Relaxed structures from a DFT study of B on Ga's site at the antiphase boundary on (110) in GaP (F-43m); after sliding sideways from the ideal structure

They can include metastable forms, forms that only their symmetry keeps from distorting, and reference structures, such as a clean host or a free molecule. Many lattices were held, and may come from another functional. Learned potentials proposed many of the starting structures, and made any amorphous part.

A periodic cell with the fault and a point defect at one site (1 B, 107 Ga and 108 P atoms), relaxed in r2SCAN:
216
Lattice="0 10.9329 0 -11.5961 0 0 0 0 34.8195" pbc="T T T"
Ga -9.666 2.946 0.973
Ga -1.93 2.946 0.973
Ga -5.798 2.96 0.982
P -7.741 4.321 0.97
P -3.855 4.321 0.97
P 0 4.316 0.959
Ga -9.667 8.408 0.988
Ga -5.798 8.387 0.984
Ga -1.929 8.408 0.988
P -7.726 9.764 0.956
P -3.87 9.764 0.956
P 0 9.776 1.022
Ga -7.729 0.208 2.869
Ga -3.867 0.208 2.869
P -9.665 1.568 2.909
P -5.798 1.577 2.913
P -1.931 1.568 2.909
Ga -7.763 5.669 2.915
Ga -3.834 5.669 2.915
Ga 0 5.681 2.885
P -5.798 7.006 2.932
Ga 0 0.209 2.968
P -9.686 7.077 2.958
P -1.91 7.077 2.957
P -7.765 4.267 4.817
P -3.832 4.267 4.818
P 0 4.307 4.795
Ga -5.798 8.409 4.846
P -7.724 9.777 4.784
P -3.872 9.777 4.784
Ga -9.71 2.887 4.878
Ga -1.886 2.888 4.877
Ga -5.798 2.95 4.856
Ga -9.694 8.484 4.9
Ga -1.902 8.483 4.9
P 0 9.953 5.049
B -0.001 0.168 6.735
Ga -7.78 0.064 6.794
Ga -3.816 0.064 6.794
P -9.886 1.327 6.752
P -1.711 1.329 6.752
P -5.798 1.485 6.759
Ga -7.743 5.549 6.797
Ga -3.854 5.549 6.797
Ga 0 5.557 6.798
P -9.665 6.981 6.759
P -5.798 6.953 6.757
P -1.931 6.981 6.759
Ga 0 9.69 8.412
P -9.713 2.52 8.632
P -1.884 2.521 8.633
Ga -7.759 3.964 8.603
Ga -3.838 3.965 8.603
Ga 0 3.999 8.633
P -9.716 8.131 8.639
P -1.88 8.131 8.64
Ga -7.732 9.468 8.643
Ga -3.864 9.469 8.643
P -5.798 2.584 8.672
P -5.798 8.05 8.674
Ga -9.674 1.139 10.593
Ga -5.799 1.141 10.595
Ga -1.923 1.139 10.593
P -7.764 5.244 10.605
P -3.832 5.244 10.605
P 0 5.253 10.634
Ga -9.687 6.646 10.559
Ga -5.798 6.574 10.568
Ga -1.909 6.646 10.559
P -7.733 10.717 10.646
P -3.864 10.717 10.647
P 0 10.712 10.575
P -9.666 2.53 12.522
P -5.799 2.545 12.516
P -1.931 2.53 12.522
Ga -7.742 3.907 12.549
Ga -3.856 3.907 12.549
P -9.664 7.991 12.518
P -5.798 7.971 12.509
P -1.933 7.991 12.519
Ga -0.001 9.355 12.514
Ga 0 3.9 12.562
Ga -7.726 9.351 12.56
Ga -3.871 9.351 12.56
Ga -9.664 1.157 14.462
Ga -5.799 1.169 14.461
Ga -1.933 1.157 14.462
P -7.734 5.261 14.483
P -3.864 5.261 14.483
P -0.001 5.261 14.489
Ga -9.665 6.628 14.467
Ga -5.799 6.624 14.468
Ga -1.932 6.628 14.467
P -7.727 10.726 14.482
P -3.87 10.726 14.482
P -0.001 10.722 14.453
P -9.665 2.52 16.41
P -5.799 2.525 16.412
P -1.933 2.52 16.41
Ga -7.733 3.891 16.409
Ga -3.864 3.891 16.409
Ga -0.001 3.89 16.413
P -9.664 7.994 16.41
P -5.799 7.99 16.412
P -1.934 7.994 16.41
Ga -7.729 9.362 16.411
Ga -3.868 9.362 16.411
Ga -0.001 9.362 16.393
P -7.733 5.258 18.338
P -3.865 5.258 18.338
P -0.001 5.258 18.34
P -7.731 10.725 18.341
P -3.866 10.725 18.341
P -0.001 10.723 18.33
Ga -9.664 1.157 18.356
Ga -5.799 1.159 18.357
Ga -1.933 1.158 18.356
Ga -9.665 6.627 18.355
Ga -5.799 6.624 18.356
Ga -1.933 6.627 18.355
P -9.664 2.523 20.305
P -5.798 2.525 20.306
P -1.933 2.523 20.305
Ga -7.732 3.892 20.265
Ga -3.865 3.892 20.265
Ga 0 3.892 20.266
P -9.664 7.99 20.305
P -5.798 7.989 20.306
P -1.933 7.99 20.305
Ga -7.731 9.357 20.266
Ga -3.866 9.357 20.266
Ga 0 9.358 20.26
Ga -9.664 1.141 22.245
Ga -5.798 1.142 22.245
Ga -1.933 1.141 22.245
P -7.732 5.246 22.192
P -3.865 5.247 22.193
P 0 5.247 22.193
Ga -9.664 6.608 22.246
Ga -5.798 6.607 22.246
Ga -1.933 6.608 22.246
P -7.731 10.713 22.193
P -3.866 10.713 22.193
P 0 10.712 22.191
P -9.664 2.591 24.17
P -5.798 2.593 24.17
P -1.933 2.591 24.17
Ga -7.732 4.011 24.209
Ga -3.865 4.011 24.209
Ga 0 4.011 24.209
P -9.664 8.059 24.17
P -5.798 8.058 24.17
P -1.933 8.059 24.17
Ga -7.731 9.478 24.209
Ga -3.866 9.478 24.209
Ga 0 9.479 24.21
Ga -7.73 0.089 26.058
Ga -3.866 0.089 26.058
Ga 0 0.087 26.064
P -9.664 1.508 26.098
P -5.798 1.509 26.098
P -1.933 1.508 26.098
Ga -7.732 5.555 26.059
Ga -3.865 5.555 26.059
Ga 0 5.555 26.058
P -9.664 6.975 26.098
P -5.798 6.973 26.097
P -1.932 6.975 26.098
Ga -9.664 2.959 28.021
Ga -5.798 2.961 28.021
Ga -1.932 2.959 28.021
Ga -9.664 8.425 28.023
Ga -5.798 8.424 28.021
Ga -1.932 8.425 28.023
P -7.732 4.32 28.076
P -3.864 4.321 28.076
P 0 4.321 28.075
P -7.73 9.786 28.074
P -3.866 9.786 28.074
P 0 9.787 28.083
Ga -7.73 0.209 29.999
Ga -3.866 0.209 29.999
Ga 0 0.207 30.014
P -9.664 1.575 29.961
P -5.798 1.578 29.96
P -1.932 1.575 29.96
Ga -7.732 5.675 30.003
Ga -3.864 5.676 30.003
Ga 0 5.676 30.001
P -9.664 7.046 29.965
P -5.798 7.042 29.961
P -1.932 7.046 29.965
Ga -9.664 2.938 31.909
Ga -5.798 2.944 31.909
Ga -1.931 2.938 31.908
P -7.733 4.308 31.929
P -3.863 4.308 31.929
P 0 4.307 31.926
Ga -9.664 8.413 31.915
Ga -5.798 8.409 31.908
Ga -1.932 8.413 31.914
P -7.729 9.777 31.925
P -3.867 9.777 31.925
P 0 9.78 31.951
P -5.798 7.039 33.85
Ga -7.726 0.208 33.855
Ga -3.87 0.208 33.855
Ga 0 0.207 33.894
P -9.663 1.574 33.856
P -5.798 1.586 33.858
P -1.933 1.574 33.856
Ga -7.734 5.677 33.855
Ga -3.862 5.677 33.855
Ga 0 5.677 33.85
P -9.666 7.047 33.859
P -1.93 7.047 33.859

A periodic cell with the fault and a point defect at one site (1 B, 107 Ga and 108 P atoms), relaxed in r2SCAN:
216
Lattice="0 10.9329 0 -11.5961 0 0 0 0 34.8195" pbc="T T T"
Ga -5.798 2.938 0.969
Ga -1.935 2.938 0.969
P -7.732 4.3 0.957
P -3.867 4.303 0.952
P -0.001 4.3 0.957
Ga -9.665 8.416 0.982
Ga -5.831 8.399 1.014
Ga -1.902 8.399 1.014
P -3.867 9.738 0.976
P -11.577 9.808 0.999
P -7.752 9.808 0.999
Ga -9.665 2.947 1.06
Ga -3.866 0.199 2.874
Ga -11.563 0.269 2.927
Ga -7.766 0.269 2.927
P -5.796 1.572 2.912
P -1.937 1.572 2.912
Ga -11.545 5.601 2.918
Ga -7.784 5.601 2.918
Ga -3.866 5.658 2.882
P -9.664 7.031 2.914
P -5.832 6.981 2.939
P -1.901 6.981 2.939
P -9.665 1.733 3.154
Ga -5.86 2.946 4.845
Ga -1.872 2.946 4.845
B -9.665 2.953 4.838
P -11.361 4.137 4.794
P -7.967 4.136 4.794
P -3.866 4.288 4.789
Ga -9.664 8.425 4.838
Ga -5.8 8.407 4.834
Ga -1.932 8.407 4.834
P -7.726 9.774 4.786
P -3.866 9.764 4.783
P -0.006 9.775 4.786
P -9.664 1.666 6.501
Ga -11.543 0.155 6.744
Ga -7.784 0.154 6.744
P -5.82 6.934 6.718
P -1.912 6.935 6.719
P -9.664 6.969 6.747
Ga -3.866 0.079 6.787
P -5.798 1.499 6.755
P -1.934 1.5 6.754
Ga -11.553 5.505 6.752
Ga -7.774 5.505 6.752
Ga -3.866 5.547 6.782
P -9.664 2.604 8.551
Ga -7.73 4.014 8.627
Ga -3.866 4.014 8.633
Ga -0.001 4.014 8.627
P -5.833 8.06 8.628
P -1.898 8.06 8.629
Ga -3.866 9.449 8.61
Ga -11.564 9.517 8.597
Ga -7.764 9.516 8.597
P -5.798 2.595 8.672
P -1.933 2.595 8.672
P -9.664 8.062 8.666
Ga -9.664 1.146 10.516
Ga -5.794 1.138 10.582
Ga -1.939 1.139 10.582
P -7.733 5.251 10.636
P -3.866 5.272 10.631
P 0.001 5.251 10.636
Ga -9.664 6.612 10.586
Ga -5.811 6.624 10.57
Ga -1.921 6.625 10.57
P -7.733 10.72 10.626
P -3.866 10.699 10.626
P 0 10.721 10.627
P -9.664 2.523 12.479
P -5.794 2.528 12.517
P -1.938 2.529 12.518
P -9.664 7.994 12.523
P -5.803 7.996 12.516
P -1.929 7.997 12.517
Ga -7.732 3.891 12.555
Ga -3.866 3.907 12.555
Ga 0 3.891 12.555
Ga -11.594 9.366 12.556
Ga -7.735 9.365 12.556
Ga -3.866 9.359 12.56
Ga -9.664 1.164 14.444
Ga -5.796 1.164 14.467
Ga -1.936 1.164 14.467
P -7.732 5.257 14.483
P -3.866 5.265 14.486
P 0 5.257 14.483
Ga -9.664 6.626 14.469
Ga -5.802 6.628 14.464
Ga -1.93 6.628 14.464
P -7.731 10.732 14.481
P -3.866 10.727 14.485
P -0.001 10.732 14.481
P -9.664 2.524 16.4
P -5.798 2.526 16.414
P -1.934 2.526 16.414
Ga -7.732 3.894 16.412
Ga -3.866 3.897 16.413
Ga 0 3.894 16.412
P -9.664 7.992 16.413
P -5.8 7.992 16.411
P -1.931 7.992 16.411
Ga -7.732 9.363 16.41
Ga -3.866 9.36 16.412
Ga 0 9.363 16.41
P -7.732 5.259 18.342
P -3.866 5.261 18.343
P 0 5.259 18.342
P -7.731 10.726 18.341
P -3.866 10.725 18.342
P 0 10.726 18.341
Ga -9.664 1.16 18.352
Ga -5.798 1.16 18.359
Ga -1.934 1.16 18.359
Ga -9.664 6.627 18.36
Ga -5.8 6.627 18.358
Ga -1.932 6.627 18.358
P -9.664 2.524 20.305
P -5.798 2.525 20.309
P -1.933 2.525 20.309
Ga -7.732 3.893 20.269
Ga -3.866 3.894 20.269
Ga 0 3.893 20.269
P -9.664 7.991 20.309
P -5.799 7.991 20.309
P -1.932 7.991 20.309
Ga -7.732 9.36 20.269
Ga -3.866 9.359 20.269
Ga 0 9.36 20.269
Ga -9.664 1.143 22.249
Ga -5.798 1.142 22.25
Ga -1.933 1.142 22.25
P -7.732 5.247 22.197
P -3.866 5.248 22.197
P 0 5.247 22.197
Ga -9.664 6.608 22.25
Ga -5.799 6.609 22.25
Ga -1.933 6.608 22.25
P -7.731 10.715 22.197
P -3.866 10.714 22.197
P 0 10.715 22.197
P -9.664 2.592 24.178
P -5.798 2.593 24.175
P -1.933 2.593 24.174
Ga -7.731 4.012 24.214
Ga -3.866 4.013 24.214
Ga 0 4.012 24.214
P -9.664 8.059 24.174
P -5.799 8.059 24.175
P -1.933 8.059 24.175
Ga -7.732 9.479 24.214
Ga -3.866 9.478 24.213
Ga 0 9.479 24.214
Ga -7.732 0.089 26.065
Ga -3.866 0.088 26.064
Ga 0 0.089 26.065
P -9.664 1.508 26.108
P -5.798 1.508 26.102
P -1.934 1.508 26.102
Ga -7.732 5.556 26.065
Ga -3.866 5.557 26.064
Ga 0 5.556 26.064
P -9.664 6.976 26.103
P -5.799 6.976 26.104
P -1.933 6.976 26.104
Ga -9.664 2.957 28.038
Ga -5.798 2.959 28.026
Ga -1.934 2.959 28.026
Ga -9.664 8.426 28.027
Ga -5.8 8.426 28.029
Ga -1.932 8.426 28.029
P -7.732 4.319 28.08
P -3.866 4.321 28.079
P 0 4.319 28.08
P -7.732 9.789 28.084
P -3.866 9.785 28.08
P 0 9.789 28.083
Ga -7.732 0.212 30.011
Ga -3.866 0.209 30.006
Ga 0 0.212 30.011
P -9.664 1.581 29.989
P -5.798 1.578 29.967
P -1.935 1.578 29.966
Ga -7.733 5.671 30.008
Ga -3.866 5.677 30.006
Ga 0 5.671 30.007
P -9.664 7.041 29.966
P -5.801 7.042 29.969
P -1.931 7.042 29.969
Ga -5.794 2.941 31.917
Ga -1.938 2.941 31.917
P -7.731 4.305 31.937
P -3.866 4.317 31.936
P -0.002 4.305 31.936
Ga -9.665 8.409 31.911
Ga -5.803 8.409 31.917
Ga -1.93 8.409 31.917
P -11.595 9.778 31.936
P -7.734 9.778 31.936
P -3.866 9.769 31.929
Ga -9.664 2.94 31.952
Ga -11.594 0.206 33.869
Ga -7.735 0.206 33.869
Ga -3.866 0.185 33.866
P -9.665 1.577 33.916
P -5.795 1.563 33.855
P -1.938 1.564 33.855
Ga -11.594 5.678 33.858
Ga -7.735 5.677 33.858
Ga -3.866 5.69 33.863
P -9.664 7.05 33.858
P -5.809 7.053 33.869
P -1.924 7.053 33.869

A periodic cell with the fault and a point defect at one site (1 B, 107 Ga and 108 P atoms), relaxed in r2SCAN:
216
Lattice="0 10.9329 0 -11.5961 0 0 0 0 34.8195" pbc="T T T"
P -0.004 4.302 0.948
P -7.731 9.769 0.949
P -3.873 9.77 0.948
Ga -9.715 2.877 1.002
Ga -5.802 2.934 0.975
Ga -1.889 2.878 1.002
P -7.768 4.258 0.973
P -3.837 4.258 0.973
Ga -5.802 8.396 0.974
Ga -9.706 8.473 1.021
Ga -1.898 8.472 1.022
P -0.004 9.947 1.192
Ga -7.791 0.199 2.864
Ga -3.813 0.199 2.864
B -0.003 0.205 2.869
P -9.896 1.398 2.898
P -1.707 1.398 2.898
P -5.802 1.552 2.901
Ga -7.744 5.657 2.867
Ga -3.861 5.657 2.867
Ga -0.004 5.673 2.864
P -9.668 7.039 2.909
P -5.802 7.014 2.907
P -1.935 7.039 2.909
P -0.004 9.961 4.542
Ga -9.719 2.887 4.793
Ga -5.801 2.947 4.821
Ga -1.883 2.887 4.793
P -7.769 4.26 4.755
P -3.833 4.26 4.755
P -0.002 4.311 4.778
Ga -5.801 8.412 4.828
Ga -9.707 8.495 4.781
Ga -1.896 8.494 4.782
P -7.729 9.781 4.78
P -3.873 9.782 4.78
Ga -0.001 0.078 6.688
P -9.668 1.497 6.746
P -5.8 1.509 6.746
P -1.932 1.496 6.745
Ga -7.77 5.551 6.748
Ga -3.83 5.551 6.748
P -5.8 6.941 6.723
P -9.687 7.012 6.704
P -1.912 7.012 6.705
Ga -7.729 0.088 6.789
Ga -3.87 0.088 6.789
Ga -0.002 5.568 6.779
Ga -7.745 4.024 8.616
Ga -3.852 4.024 8.616
Ga 0 4.019 8.624
Ga -7.726 9.467 8.624
Ga -3.871 9.467 8.624
Ga -0.001 9.47 8.565
P -9.669 2.593 8.663
P -5.798 2.614 8.659
P -1.928 2.593 8.663
P -5.798 8.035 8.651
P -9.666 8.057 8.652
P -1.932 8.057 8.653
Ga -9.662 1.139 10.579
Ga -1.931 1.139 10.579
Ga -5.797 1.152 10.579
P -11.595 5.246 10.642
P -7.733 5.247 10.638
P -3.861 5.246 10.637
Ga -9.664 6.608 10.579
Ga -5.797 6.602 10.583
Ga -1.93 6.607 10.58
P -11.595 10.711 10.594
P -7.725 10.714 10.634
P -3.869 10.714 10.634
P -9.662 2.519 12.522
P -5.796 2.524 12.525
P -1.93 2.519 12.522
P -9.661 7.993 12.516
P -5.796 7.989 12.521
P -1.931 7.993 12.517
Ga -11.594 9.361 12.535
Ga -11.594 3.888 12.564
Ga -7.73 3.889 12.562
Ga -3.861 3.889 12.562
Ga -7.726 9.36 12.561
Ga -3.865 9.36 12.561
Ga -9.661 1.156 14.471
Ga -5.795 1.158 14.473
Ga -1.929 1.156 14.471
P -11.593 5.258 14.488
P -7.729 5.258 14.487
P -3.86 5.258 14.487
Ga -9.661 6.627 14.467
Ga -5.795 6.624 14.47
Ga -1.928 6.627 14.467
P -11.593 10.721 14.473
P -7.727 10.723 14.489
P -3.863 10.724 14.489
P -9.661 2.522 16.416
P -5.794 2.524 16.417
P -1.928 2.522 16.416
Ga -11.592 3.893 16.417
Ga -7.728 3.892 16.416
Ga -3.861 3.892 16.416
P -9.66 7.989 16.415
P -5.794 7.988 16.417
P -1.929 7.989 16.415
Ga -11.592 9.358 16.408
Ga -7.727 9.358 16.417
Ga -3.862 9.358 16.417
P -11.592 5.257 18.346
P -7.728 5.257 18.346
P -3.861 5.257 18.346
P -11.592 10.723 18.342
P -7.727 10.724 18.346
P -3.862 10.724 18.346
Ga -9.66 1.158 18.363
Ga -5.794 1.159 18.363
Ga -1.929 1.158 18.363
Ga -9.66 6.625 18.363
Ga -5.794 6.624 18.363
Ga -1.929 6.625 18.363
P -9.661 2.523 20.313
P -5.795 2.524 20.313
P -1.929 2.523 20.313
Ga -11.593 3.892 20.273
Ga -7.728 3.892 20.273
Ga -3.861 3.892 20.273
P -9.66 7.99 20.312
P -5.795 7.99 20.313
P -1.929 7.991 20.312
Ga -11.593 9.359 20.273
Ga -7.727 9.358 20.273
Ga -3.862 9.358 20.273
P -11.594 5.247 22.2
P -7.729 5.247 22.201
P -3.862 5.247 22.201
P -11.594 10.713 22.204
P -7.728 10.714 22.2
P -3.863 10.714 22.2
Ga -9.661 1.142 22.254
Ga -5.795 1.143 22.254
Ga -1.93 1.142 22.254
Ga -9.661 6.609 22.254
Ga -5.796 6.608 22.254
Ga -1.93 6.609 22.254
P -9.663 2.593 24.179
P -5.796 2.596 24.178
P -1.93 2.593 24.179
Ga -11.594 4.014 24.217
Ga -7.73 4.014 24.219
Ga -3.863 4.014 24.219
P -9.662 8.06 24.18
P -5.796 8.059 24.178
P -1.931 8.06 24.179
Ga -11.595 9.48 24.224
Ga -7.729 9.479 24.217
Ga -3.864 9.479 24.217
Ga -7.729 0.091 26.066
Ga -3.866 0.091 26.066
Ga 0.001 0.089 26.08
P -9.663 1.509 26.107
P -5.797 1.512 26.106
P -1.932 1.509 26.107
Ga -7.732 5.558 26.07
Ga -3.863 5.558 26.07
Ga 0.001 5.558 26.067
P -9.664 6.98 26.11
P -5.797 6.976 26.107
P -1.931 6.979 26.109
Ga -9.665 2.958 28.031
Ga -5.799 2.964 28.03
Ga -1.932 2.959 28.03
Ga -9.665 8.432 28.035
Ga -5.799 8.429 28.029
Ga -1.932 8.432 28.035
P -7.734 4.322 28.086
P -3.863 4.322 28.086
P 0 4.321 28.082
P -7.73 9.791 28.083
P -3.867 9.791 28.082
P -0.001 9.794 28.106
Ga -7.728 0.212 30.011
Ga -3.871 0.212 30.01
Ga -0.002 0.211 30.046
P -9.665 1.577 29.973
P -5.8 1.589 29.974
P -1.935 1.577 29.973
Ga -7.736 5.681 30.011
Ga -3.863 5.681 30.011
Ga -0.002 5.681 30.005
P -5.8 7.042 29.967
P -9.668 7.05 29.975
P -1.932 7.05 29.974
Ga -9.668 2.95 31.913
Ga -5.801 2.962 31.921
Ga -1.934 2.95 31.913
P -7.743 4.324 31.943
P -3.859 4.325 31.943
P -0.003 4.319 31.931
Ga -9.671 8.412 31.927
Ga -5.801 8.392 31.923
Ga -1.932 8.413 31.926
P -7.73 9.768 31.93
P -3.873 9.768 31.929
P -0.003 9.782 31.991
Ga -7.733 0.208 33.848
Ga -3.871 0.208 33.848
P -9.667 1.573 33.847
P -5.802 1.577 33.848
P -1.937 1.573 33.847
Ga -0.004 0.217 33.938
Ga -7.766 5.673 33.888
Ga -3.838 5.673 33.889
Ga -0.004 5.688 33.857
P -5.802 7.013 33.87
P -9.688 7.081 33.893
P -1.916 7.082 33.892

A periodic cell with the fault and a point defect at one site (1 B, 107 Ga and 108 P atoms), relaxed in r2SCAN:
216
Lattice="0 10.9329 0 -11.5961 0 0 0 0 34.8195" pbc="T T T"
P -11.365 4.13 0.943
P -7.96 4.131 0.942
P -3.865 4.284 0.943
P -3.865 9.748 0.942
P -7.73 9.767 0.942
P 0 9.767 0.941
B -9.663 2.939 0.95
Ga -5.855 2.932 0.959
Ga -1.875 2.931 0.959
Ga -9.663 8.404 0.96
Ga -5.805 8.389 0.96
Ga -1.925 8.389 0.96
P -9.664 1.743 2.643
Ga -11.558 0.272 2.803
Ga -7.77 0.272 2.803
Ga -11.546 5.605 2.82
Ga -7.78 5.605 2.82
Ga -3.866 0.197 2.851
P -5.795 1.57 2.896
P -1.936 1.57 2.896
Ga -3.865 5.665 2.851
P -9.663 7.032 2.897
P -5.832 6.989 2.874
P -1.899 6.989 2.874
Ga -9.664 2.956 4.74
P -11.573 9.825 4.732
P -7.755 9.825 4.732
Ga -5.798 2.955 4.829
Ga -1.934 2.954 4.829
P -7.733 4.31 4.776
P -3.866 4.315 4.777
P 0.001 4.309 4.776
Ga -9.664 8.436 4.819
Ga -5.831 8.424 4.788
Ga -1.902 8.424 4.788
P -3.866 9.755 4.755
P -9.665 1.499 6.693
P -5.797 1.498 6.741
P -1.936 1.498 6.741
P -9.665 6.983 6.74
P -5.809 6.987 6.729
P -1.924 6.987 6.729
Ga -11.594 0.084 6.77
Ga -7.736 0.084 6.771
Ga -3.866 0.071 6.771
Ga -11.595 5.561 6.78
Ga -7.734 5.561 6.78
Ga -3.867 5.574 6.775
P -9.665 2.591 8.627
Ga -7.731 4.01 8.62
Ga -3.867 4.022 8.623
Ga -0.002 4.01 8.62
Ga -7.734 9.479 8.625
Ga -3.867 9.474 8.628
Ga 0 9.479 8.625
P -5.795 2.593 8.662
P -1.938 2.593 8.662
P -9.665 8.06 8.67
P -5.803 8.06 8.663
P -1.931 8.059 8.663
Ga -9.665 1.146 10.568
Ga -5.798 1.145 10.587
Ga -1.936 1.145 10.587
P -7.733 5.243 10.639
P -3.867 5.248 10.643
P -0.001 5.243 10.639
Ga -9.665 6.605 10.589
Ga -5.802 6.607 10.586
Ga -1.932 6.606 10.585
P -7.732 10.719 10.637
P -3.867 10.714 10.641
P -0.002 10.719 10.637
P -9.665 2.523 12.517
P -5.799 2.525 12.529
P -1.935 2.525 12.529
P -9.665 7.991 12.527
P -5.801 7.992 12.525
P -1.933 7.991 12.525
Ga -7.733 3.891 12.567
Ga -3.867 3.893 12.569
Ga -0.001 3.891 12.567
Ga -7.733 9.362 12.564
Ga -3.867 9.358 12.566
Ga -0.001 9.362 12.564
Ga -9.665 1.16 14.47
Ga -5.799 1.159 14.477
Ga -1.935 1.159 14.477
P -7.733 5.259 14.493
P -3.867 5.261 14.494
P -0.001 5.259 14.493
Ga -9.665 6.627 14.477
Ga -5.801 6.627 14.475
Ga -1.933 6.627 14.475
P -7.732 10.726 14.492
P -3.867 10.724 14.494
P -0.001 10.726 14.492
P -9.665 2.524 16.419
P -5.799 2.525 16.423
P -1.934 2.525 16.423
Ga -7.732 3.894 16.422
Ga -3.867 3.895 16.422
Ga -0.001 3.894 16.422
P -9.665 7.992 16.423
P -5.8 7.991 16.422
P -1.933 7.991 16.422
Ga -7.732 9.361 16.422
Ga -3.867 9.36 16.423
Ga -0.001 9.361 16.422
Ga -9.664 1.161 18.368
Ga -5.799 1.161 18.369
Ga -1.934 1.161 18.369
P -7.732 5.259 18.351
P -3.866 5.261 18.351
P -0.001 5.259 18.351
Ga -9.664 6.627 18.369
Ga -5.8 6.627 18.369
Ga -1.933 6.627 18.369
P -7.732 10.727 18.351
P -3.866 10.726 18.351
P -0.001 10.727 18.351
P -9.664 2.525 20.32
P -5.798 2.526 20.318
P -1.933 2.526 20.318
Ga -7.732 3.894 20.279
Ga -3.866 3.895 20.278
Ga 0 3.894 20.279
P -9.664 7.993 20.317
P -5.799 7.993 20.318
P -1.933 7.993 20.318
Ga -7.732 9.361 20.279
Ga -3.866 9.36 20.278
Ga 0 9.361 20.279
P -7.732 5.249 22.205
P 0 5.249 22.205
P -3.866 5.251 22.205
P -7.731 10.717 22.206
P -3.866 10.715 22.205
P 0 10.717 22.206
Ga -9.664 1.145 22.264
Ga -5.798 1.144 22.258
Ga -1.933 1.144 22.258
Ga -9.664 6.611 22.258
Ga -5.799 6.611 22.259
Ga -1.932 6.611 22.259
P -9.663 2.594 24.194
P -5.797 2.596 24.181
P -1.933 2.596 24.181
Ga -7.731 4.014 24.222
Ga -3.865 4.016 24.221
Ga 0 4.014 24.222
P -9.663 8.062 24.182
P -5.799 8.062 24.184
P -1.931 8.062 24.184
Ga -7.731 9.483 24.223
Ga -3.865 9.481 24.222
Ga 0 9.483 24.224
Ga -7.731 0.095 26.074
Ga -3.865 0.093 26.07
Ga 0.001 0.095 26.074
P -9.663 1.512 26.127
P -5.797 1.514 26.109
P -1.934 1.514 26.109
Ga -7.731 5.556 26.071
Ga -3.865 5.56 26.07
Ga 0.001 5.556 26.071
P -9.663 6.976 26.109
P -5.8 6.977 26.112
P -1.931 6.977 26.112
Ga -5.793 2.962 28.035
Ga -1.937 2.962 28.035
Ga -9.663 8.43 28.028
Ga -5.801 8.429 28.035
Ga -1.929 8.429 28.035
Ga -9.663 2.959 28.066
P -7.73 4.32 28.089
P -3.865 4.332 28.09
P 0 4.32 28.089
P -11.593 9.792 28.089
P -7.733 9.792 28.089
P -3.865 9.784 28.082
Ga -11.592 0.21 30.019
Ga -7.734 0.211 30.018
Ga -3.865 0.19 30.017
P -9.663 1.581 30.025
P -5.794 1.567 29.966
P -1.937 1.567 29.966
Ga -11.593 5.681 30.008
Ga -7.733 5.681 30.008
Ga -3.865 5.694 30.015
P -9.663 7.052 29.969
P -5.807 7.057 29.981
P -1.922 7.056 29.981
Ga -5.796 2.94 31.904
Ga -1.934 2.939 31.904
P -7.73 4.303 31.924
P -3.865 4.307 31.923
P 0 4.303 31.924
Ga -9.663 8.419 31.915
Ga -5.828 8.404 31.947
Ga -1.901 8.403 31.947
P -3.865 9.742 31.944
Ga -9.663 2.948 31.993
P -11.575 9.811 31.965
P -7.751 9.811 31.965
Ga -3.865 0.196 33.849
P -5.794 1.571 33.843
P -1.936 1.571 33.843
P -9.663 7.034 33.845
Ga -11.559 0.27 33.895
Ga -7.767 0.27 33.895
Ga -11.546 5.606 33.884
Ga -7.779 5.607 33.883
Ga -3.865 5.664 33.853
P -5.83 6.99 33.87
P -1.899 6.989 33.87
P -9.662 1.74 34.082
